Relaxed structures: GaAs0.875P0.125/Al0.5Ga0.5As on GaAs(001)

Each layer is strained to the substrate's lattice, and an alloy is one quasirandom cell.

A superlattice of the two layers (Al12As45Ga36P3), relaxed in r2SCAN:
96
Lattice="7.9917 0 0 0 7.9917 0 0 0 33.7889" pbc="T T T"
Ga 4.002 0 0.678
Ga 7.987 0.001 0.679
Ga 4.045 3.996 0.719
Ga 7.943 3.995 0.715
As 1.997 0.001 2.084
As 5.996 0.002 2.09
As 1.996 3.995 2.083
P 5.996 3.994 2.089
Ga 1.994 2.001 3.494
Ga 5.998 2.044 3.461
Ga 5.995 5.948 3.454
Ga 1.997 5.992 3.488
As 4.003 2.005 4.882
As 7.985 2.006 4.904
As 4.004 5.987 4.879
As 7.984 5.986 4.884
Ga 4.003 -0.001 6.284
Ga 0.001 4.007 6.316
Ga 3.996 3.997 6.295
Ga 7.985 7.981 6.303
As 2.008 4.006 7.714
As 5.984 4.006 7.713
As 2.007 7.982 7.711
As 5.985 7.982 7.711
Ga 2.001 2.004 9.109
Ga 5.991 1.997 9.1
Ga 2.046 5.988 9.149
Ga 5.947 5.994 9.141
As 4.003 2.004 10.514
As 7.985 2.005 10.512
P 4.004 5.986 10.513
As 7.986 5.987 10.51
Ga 4.04 4.041 11.899
Ga 7.946 3.999 11.935
Ga 3.999 7.944 11.862
Ga 7.989 7.989 11.904
As 2.007 4.005 13.284
P 5.984 4.006 13.283
As 2.008 7.982 13.29
As 5.983 7.982 13.291
Ga 5.981 2.047 14.644
Ga 2.008 2.003 14.684
Ga 5.993 5.944 14.664
Ga 1.997 5.988 14.704
As 4.005 2.009 16.091
As 7.979 2.004 16.07
As 4.005 5.984 16.095
As 7.98 5.988 16.093
Ga 4.008 0 17.494
Al 7.98 0.004 17.49
Ga 3.996 3.997 17.513
Ga 7.99 3.992 17.499
As 1.995 0.003 18.9
As 5.997 0.006 18.922
As 1.994 3.993 18.922
As 5.996 3.99 18.924
Al 1.999 1.994 20.329
Al 5.992 1.998 20.343
Al 1.997 5.997 20.321
Ga 5.993 5.992 20.332
As 0.003 1.996 21.75
As 3.993 1.995 21.75
As 0.004 5.997 21.747
As 3.991 5.997 21.745
Al 0.001 3.998 23.158
Ga 3.996 3.999 23.166
Al 0 7.99 23.166
Al 3.996 7.99 23.168
As 1.998 0.001 24.578
As 5.994 0 24.577
As 1.996 3.994 24.578
As 5.997 3.996 24.578
Al 1.998 1.998 25.994
Ga 5.992 1.998 25.998
Ga 1.999 5.992 25.993
Ga 5.993 5.993 25.996
As 0.003 1.994 27.409
As 3.993 1.996 27.41
As 0.001 5.998 27.41
As 3.995 5.996 27.409
Al 0.004 0 28.83
Ga 3.998 3.998 28.82
Ga 7.99 3.997 28.816
Ga 3.995 7.99 28.83
As 5.996 0.001 30.239
As 1.998 3.995 30.237
As 5.994 3.994 30.236
As 1.996 0.001 30.259
Ga 5.995 5.992 31.648
Al 2 2.009 31.666
Al 5.991 1.997 31.653
Al 1.997 5.982 31.659
As 4.004 2.01 33.07
As 7.983 2.008 33.066
As 4.002 5.981 33.07
As 7.986 5.984 33.069
